Relaxed point defects in Sr2AgAsTe2Li2 (P63/mmc)

Each is one defect in a periodic cell, named by the atoms that it adds and removes. Nearby atoms may have rearranged, and its site needn't be the most stable one. Unless it was free, the lattice is the bulk crystal's, which may come from another functional.

One Te vacancy (Ag14As14Li28Sr28Te27), relaxed in r2SCAN+rVV10:
111
Lattice="9.1333 7.9097 0 -11.4167 3.9548 0 -4.5667 0 23.6978" pbc="T T T"
Li -4.576 5.268 0.939
Li 4.567 5.284 0.939
Li -2.274 9.222 0.939
Li 2.283 9.228 0.939
Li -2.178 1.375 0.963
Li -0.004 5.154 0.963
Li -9.235 5.336 0.964
Te -4.537 2.627 1.862
Te -6.878 6.593 1.861
Te -2.271 6.567 1.861
Te 2.26 6.571 1.862
Te 6.865 6.615 1.861
Te -0.006 10.577 1.862
Sr -4.567 7.91 3.843
Sr -2.258 3.939 3.85
Sr 2.257 3.941 3.85
Sr -11.416 3.985 3.85
Sr -6.839 3.954 3.85
Sr -0.005 7.92 3.85
Sr 4.56 7.9 3.85
As -2.285 1.315 5.912
Ag -4.565 2.635 5.915
Ag 0 2.637 5.855
As -9.13 5.273 5.911
As -4.563 5.271 5.901
As -0.002 5.277 5.911
As 4.563 5.271 5.901
Ag -6.847 6.592 5.912
Ag -2.285 6.594 5.912
Ag 2.281 6.591 5.916
As -2.284 9.232 5.901
As 2.283 9.228 5.913
Ag -4.568 10.543 5.912
Ag 0.001 10.549 5.916
Sr 2.274 3.949 7.977
Sr -11.418 3.966 7.977
Sr -6.846 3.955 7.985
Sr -2.274 3.95 7.977
Sr -4.567 7.91 7.981
Sr -0.002 7.913 7.985
Sr 4.565 7.907 7.985
Te -9.134 2.639 9.976
Te -4.564 2.636 9.977
Te 0 2.637 9.983
Te -6.85 6.593 9.975
Te -2.284 6.591 9.975
Te 2.282 6.589 9.976
Te -4.565 10.546 9.975
Li -2.283 1.317 10.905
Li -9.132 5.274 10.905
Li -4.567 5.273 10.903
Li -0.001 5.274 10.905
Li -6.85 9.228 10.903
Li -2.283 9.228 10.903
Li 2.283 9.228 10.903
Li -9.134 2.637 12.786
Li -4.567 2.636 12.787
Li 0 2.637 12.788
Li -6.85 6.592 12.786
Li -2.284 6.592 12.786
Li 2.283 6.591 12.786
Li -4.566 10.545 12.786
Te -2.283 1.317 13.715
Te -9.133 5.273 13.714
Te -4.567 5.273 13.714
Te 0 5.274 13.714
Te -6.85 9.228 13.714
Te -2.283 9.228 13.714
Te 2.283 9.228 13.714
Sr -11.417 3.954 15.709
Sr -6.851 3.955 15.708
Sr -2.283 3.955 15.708
Sr -9.133 7.91 15.709
Sr -4.566 7.91 15.709
Sr 0 7.91 15.709
Sr 4.566 7.909 15.708
Ag -6.85 1.318 17.777
Ag -2.284 1.318 17.777
As -9.134 2.636 17.781
As -4.567 2.636 17.777
Ag -9.134 5.272 17.778
Ag -4.567 5.273 17.777
Ag 0 5.274 17.778
As -11.417 6.591 17.779
As -6.85 6.591 17.779
As -2.283 6.592 17.781
As 2.284 6.592 17.779
Ag -6.849 9.228 17.778
Ag -2.283 9.228 17.78
As -4.566 10.546 17.781
Sr -11.423 3.958 19.847
Sr -6.848 3.953 19.843
Sr -2.286 3.954 19.842
Sr -9.133 7.91 19.843
Sr -4.566 7.902 19.847
Sr 0.006 7.914 19.847
Sr 4.567 7.912 19.842
Te -9.137 5.272 21.835
Te 0.001 5.276 21.835
Te -6.847 9.226 21.835
Te -2.283 9.228 21.837
Te -6.832 1.327 21.858
Te -13.717 5.284 21.859
Te -4.568 5.254 21.858
Li -9.125 2.631 22.759
Li -4.567 2.637 22.751
Li -11.423 6.59 22.758
Li -6.845 6.587 22.758
Li -2.292 6.588 22.759
Li 2.285 6.598 22.758
Li -4.566 10.556 22.759
